Relaxed surfaces of Ta4GePb2O13 (P21)

Miller indices refer to the conventional cell with roughly a = 7.5 Å, b = 10.6 Å, c = 7.5 Å, beta = 90.1°. A slab's termination, or an adsorbate's site, needn't be the most stable one. Unless it was free, the lattice is the bulk crystal's, which may come from another functional.

A (001) slab (4 Ge, 52 O, 8 Pb and 16 Ta atoms), relaxed in r2SCAN:
80
Lattice="7.4608 0 0 0 10.5768 0 0 0 30.9542" pbc="T T F"
O 5.642 8.374 6.939
Pb 5.308 3.755 8.083
Ta 5.65 9.441 8.316
O 7.066 0.172 8.411
O 3.446 2.62 8.36
O 4.102 10.482 8.507
Ta 3.642 1.397 9.703
O 5.655 2.048 9.793
O 1.844 0.727 9.901
O 2.085 4.876 9.934
O 4.92 4.971 9.866
O 5.729 8.517 9.955
Ta 7.437 1.127 10.053
Ge 3.453 6.106 10.141
O 0.444 2.814 10.898
O 3.284 2.673 11.192
O 4.278 0.031 11.358
O 7.065 10.553 11.395
Ta 1.807 3.99 11.575
Pb 2.023 9.009 11.615
Pb 5.41 3.819 11.742
Ta 5.624 9.078 11.836
O 3.363 5.347 12.104
O 0.461 5.269 12.24
O 4.202 7.892 12.226
O 7.09 7.992 12.331
Ge 4.059 0.724 13.231
O 2.528 10.249 13.426
O 1.888 3.373 13.508
O 5.621 5.936 13.626
Ta 0.033 6.512 13.647
O 1.906 7.287 13.611
O 5.416 9.899 13.635
Ta 3.758 6.544 13.711
O 3.337 5.177 14.962
O 0.512 5.255 15.021
O 4.179 7.9 15.027
O 7.003 7.906 15.021
Ta 1.809 3.822 15.325
Pb 2.036 9.201 15.337
Pb 5.445 3.913 15.618
Ta 5.673 9.111 15.629
O 0.479 2.618 15.933
O 3.302 2.612 15.928
O 6.97 10.544 15.933
O 4.144 10.465 15.993
Ta 3.723 1.255 17.243
O 1.861 0.648 17.328
Ta 7.448 1.224 17.307
O 5.575 1.999 17.343
O 2.066 4.61 17.32
O 5.593 8.661 17.446
O 4.954 4.96 17.528
Ge 3.422 6.013 17.723
O 0.391 2.704 18.623
O 3.28 2.604 18.729
O 7.021 10.557 18.714
O 4.119 0.059 18.85
Ta 1.857 3.79 19.118
Pb 2.071 9.107 19.212
Pb 5.459 3.721 19.339
Ta 5.675 9.278 19.379
O 0.417 5.265 19.56
O 3.203 5.32 19.596
O 4.197 7.962 19.762
O 7.037 8.102 20.056
Ge 4.028 0.818 20.813
Ta 0.044 6.415 20.901
O 1.752 3.229 20.999
O 5.397 10.164 21.02
O 5.638 6.015 21.054
O 2.562 10.26 21.088
O 1.826 7.337 21.162
Ta 3.839 6.686 21.251
O 3.379 5.193 22.447
O 0.415 5.46 22.543
Ta 1.831 4.152 22.638
O 4.035 7.908 22.594
Pb 2.173 9.043 22.871
O 1.84 3.086 24.015

A (011) slab (4 Ge, 52 O, 8 Pb and 16 Ta atoms), relaxed in r2SCAN with the first 40 atoms held:
80
Lattice="7.4608 0 0 0.0207 12.9602 0 0 0 30.0852" pbc="T T F"
O 1.895 3.834 12.321
O 3.321 6.136 12.327
O 0.494 6.219 12.345
O 5.586 10.308 12.313
O 7.021 12.656 12.342
O 4.211 12.818 12.417
Ta 1.807 5.362 13.514
Ta 5.696 11.773 13.52
Ge 4.047 1.524 13.568
Pb 5.406 5.414 13.563
Pb 2.003 11.725 13.577
Ge 3.434 8.365 14.077
O 2.519 0.801 14.349
O 4.962 7.388 14.5
O 5.419 0.566 14.621
O 2.063 7.054 14.632
O 4.221 11.076 14.643
O 3.31 4.625 14.652
O 0.489 4.668 14.677
O 7.064 11.134 14.659
O 3.291 8.898 16.031
O 1.9 11.381 16.126
O 6.987 2.445 16.167
O 5.602 4.921 16.156
O 0.481 8.914 16.209
O 4.16 2.436 16.252
Pb 2.075 1.03 16.523
Ta 3.725 4.312 16.518
Ta 5.675 1.059 16.588
Ta 7.463 4.27 16.593
Ta 0.04 10.752 16.595
Ta 3.777 10.837 16.58
Pb 5.499 7.441 16.677
Ta 1.806 7.51 16.651
O 1.879 3.797 16.944
O 0.439 6.224 16.875
O 3.281 6.22 16.935
O 5.623 10.264 16.925
O 4.193 12.701 16.905
O 7.013 12.691 16.857
Pb 5.251 1.05 7.577
Ge 3.401 4.185 7.949
O 4.894 3.073 8.314
O 3.424 0.27 8.454
O 2.069 3.07 8.529
O 5.673 0.62 9.879
O 3.403 4.701 9.92
O 6.93 11.129 9.91
O 1.878 6.938 9.954
O 0.403 4.652 10.092
O 4.296 11.109 10.054
O 6.922 8.347 10.334
Ta 3.657 12.944 10.258
Ta 1.773 3.186 10.412
O 4.276 8.371 10.355
O 0.453 1.825 10.485
Pb 5.441 3.221 10.499
O 5.596 6.046 10.521
Ta 5.604 9.791 10.541
Ta 0.084 6.496 10.571
Ta 3.667 6.555 10.568
O 1.83 12.471 10.636
Ta 7.41 12.853 10.578
O 3.268 1.911 10.737
O 5.7 1.684 18.374
O 6.963 4.098 18.364
O 3.372 10.513 18.447
O 4.146 4.126 18.477
O 1.844 8.007 18.511
O 0.457 10.628 18.483
Ta 1.894 9.722 19.316
Pb 2.31 2.652 19.712
Ta 5.711 3.111 19.757
Ge 3.86 5.662 19.771
O 2.347 4.717 20.455
O 5.426 4.925 20.554
O 4.303 2.35 20.664
O 7.286 2.963 20.821
O 1.891 9.71 21.054
Pb 0.243 5.074 21.381

A (110) slab (4 Ge, 52 O, 8 Pb and 16 Ta atoms), relaxed in r2SCAN with the first 28 atoms held:
80
Lattice="7.49 0 0 -0.0206 12.9434 0 0 0 27.0912" pbc="T T F"
Pb 3.778 10.914 12.247
O 1.766 3.079 12.324
Ta 5.569 1.073 12.372
Ta 1.853 7.588 12.445
Pb 0.001 10.985 12.399
Pb 3.671 4.212 12.574
Pb 7.448 4.379 12.59
Ge 1.551 1.347 12.973
O 7.139 1.829 13.495
O 4.268 1.946 13.525
O 1.839 5.875 13.513
O 3.257 8.332 13.547
O 0.477 8.374 13.545
O 5.61 12.357 13.498
O 1.86 1.693 14.895
O 3.244 4.043 15.022
O 4.263 10.472 15.047
O 6.956 10.506 15
O 0.459 4.037 15.062
O 5.61 7.955 15.192
Ta 3.718 8.7 15.411
Ta 0.03 8.755 15.436
Ta 3.751 2.149 15.523
Ta 1.9 5.37 15.454
Ge 5.918 6.029 15.511
Ta 5.596 11.926 15.471
Ta 7.439 2.191 15.567
O 5.607 2.659 15.768
O 3.526 12.62 7.171
Ta 3.736 0.01 8.849
O 4.353 1.891 8.829
O 6.971 1.868 8.844
O 1.888 6.036 8.838
O 0.513 8.337 8.845
O 3.224 8.34 8.849
O 5.719 12.277 8.952
O 6.952 4.632 9.236
O 5.611 6.903 9.207
O 1.85 0.417 9.288
Ge 5.922 10.312 9.29
Ta 0.003 0.17 9.43
Ta 5.593 3.2 9.409
O 4.265 4.618 9.411
Ta 0.06 6.5 9.385
Ta 3.696 6.508 9.428
Ta 1.91 9.604 9.397
O 0.408 11.013 9.414
O 3.189 11.039 9.537
O 4.371 0.235 11.23
O 7.165 0.332 11.247
O 5.682 2.784 11.229
O 0.458 6.684 11.189
O 3.288 6.733 11.21
O 1.857 9.18 11.213
O 5.729 10.369 11.198
O 4.185 0.273 15.742
O 0.318 6.692 15.743
O 1.858 9.137 15.723
O 3.193 6.769 15.844
O 7.012 0.284 15.874
O 1.86 4.745 17.236
O 5.656 6.018 17.321
O 4.157 8.879 17.319
O 5.547 11.279 17.265
O 0.278 2.538 17.391
O 3.427 2.475 17.359
O 7.203 8.93 17.369
O 1.531 11.518 18.056
Pb 3.769 6.756 18.337
Ta 1.887 3.02 18.433
Pb 3.445 12.62 18.512
Pb 7.326 6.8 18.58
Pb 7.356 12.928 18.617
Ge 1.138 9.843 18.709
Ta 5.423 9.754 18.675
O 1.766 1.231 19.162
O 5.551 7.984 19.422
O 7.053 10.505 19.461
O 4.167 10.649 19.615
O 1.984 4.024 19.868

A (111) slab (6 Ge, 78 O, 12 Pb and 24 Ta atoms), relaxed in r2SCAN with the first 44 atoms held:
120
Lattice="10.5572 0 0 5.2579 11.8273 0 0 0 29.0135" pbc="T T F"
O 10.512 9.99 11.838
O 9.884 4.731 12.097
O 5.917 4.666 12.183
O 5.267 11.185 12.42
O 10.454 7.439 12.745
Ta 11.892 8.934 12.703
Ta 9.181 2.97 12.804
Pb 6.674 9.055 12.755
O 13.209 10.287 12.767
Pb 3.842 3.084 12.869
O 7.888 6.505 13.022
O 8.581 1.179 13.31
O 2.062 1.085 13.372
O 13.053 7.6 13.728
O 4.745 1.257 13.804
O 7.864 3.832 13.849
O 5.285 6.814 13.941
Ta 14.499 11.302 13.939
Ta 6.574 5.379 13.958
O 10.561 2.911 14.168
Ge 12.302 5.825 14.168
Ge 8.771 11.737 14.17
O 4.598 9.454 14.432
O 11.189 9.424 14.536
O 5.249 4.093 14.775
Pb 9.404 7.756 15.024
O 10.53 0.321 15.098
O 2.63 3.248 15.101
Ta 4.032 7.789 15.125
Pb 6.411 1.753 15.203
Ta 1.226 1.853 15.169
O 13.185 11.228 15.401
O 11.07 6.34 15.465
O 3.196 5.891 15.587
O 7.234 5.897 15.699
O 2.762 0.622 15.855
Ta 11.849 10.061 16.243
Ta 3.966 4.111 16.317
O 13.186 8.571 16.282
O 10.619 11.566 16.315
O 5.254 7.622 16.572
O 4.626 2.362 16.83
O 11.217 2.297 16.917
O 10.566 8.816 17.153
O 5.62 10.811 7.123
O 5.182 1.79 7.684
O 2.499 1.101 7.846
O 12.231 6.225 8.048
Pb 6.444 0.113 8.145
Pb 8.839 5.225 8.212
Ta 6.779 11.382 8.3
O 3.239 3.867 8.465
O 7.276 3.605 8.7
Ta 3.832 2.121 8.908
Ta 3.484 5.823 8.913
O 13.892 7.818 8.861
O 7.892 9.912 8.862
O 9.832 3.349 8.96
O 10.73 9.107 9.057
O 5.345 5.526 9.328
Ge 8.404 2.283 9.4
Ta 11.831 7.606 9.351
Ge 7.118 8.052 9.435
O 9.913 11.811 9.577
O 5.759 11.749 9.831
O 10.5 6.447 10.062
Pb 14.536 9.737 10.192
O 5.073 2.856 10.278
O 7.895 5.67 10.342
Pb 11.542 3.882 10.362
Ta 6.374 4.273 10.385
Ta 9.368 10.17 10.364
O 2.548 1.714 10.513
O 2.748 5.786 10.514
O 5.855 8.646 10.663
O 8.536 8.269 10.773
O 12.537 8.323 10.983
O 7.948 2.979 11.106
O 7.936 10.937 11.402
Ta 1.302 0.614 11.568
O 10.596 2.055 11.589
Ta 9.226 6.46 11.639
O 8.047 7.894 17.397
O 5.284 4.989 17.542
Ta 6.649 6.634 17.456
Pb 11.933 6.755 17.537
Ta 3.974 0.56 17.617
O 2.592 4.119 17.685
O 8.524 10.611 18.016
Pb 5.887 11.579 17.996
O 12.633 10.651 18.063
O 2.481 1.332 18.507
Ta 11.884 3.066 18.704
O 10.599 4.463 18.821
Ta 9.166 8.88 18.796
O 7.504 5.473 18.88
O 5.231 0.543 19
O 5.822 7.475 19.006
O 9.904 7.092 19.218
Ge 6.117 4.145 19.253
O 10.518 1.622 19.365
Ta 11.908 11.133 19.672
O 10.453 9.864 19.832
Ge 14.317 9.093 19.907
O 5.082 10.372 19.904
O 7.823 8.722 20.12
O 7.581 0.911 20.295
Ta 9.62 5.466 20.284
O 2.132 3.364 20.371
O 5.474 5.306 20.64
Ta 9.194 1.813 20.729
Ta 6.54 6.896 20.657
O 8.932 3.68 20.823
O 13.043 10.067 20.776
O 8.234 6.301 21.339
O 11.077 5.618 21.371
Pb 6.583 10.13 21.526
Pb 2.571 4.92 21.727
O 5.711 8.058 21.821
O 9.886 1.194 22.208
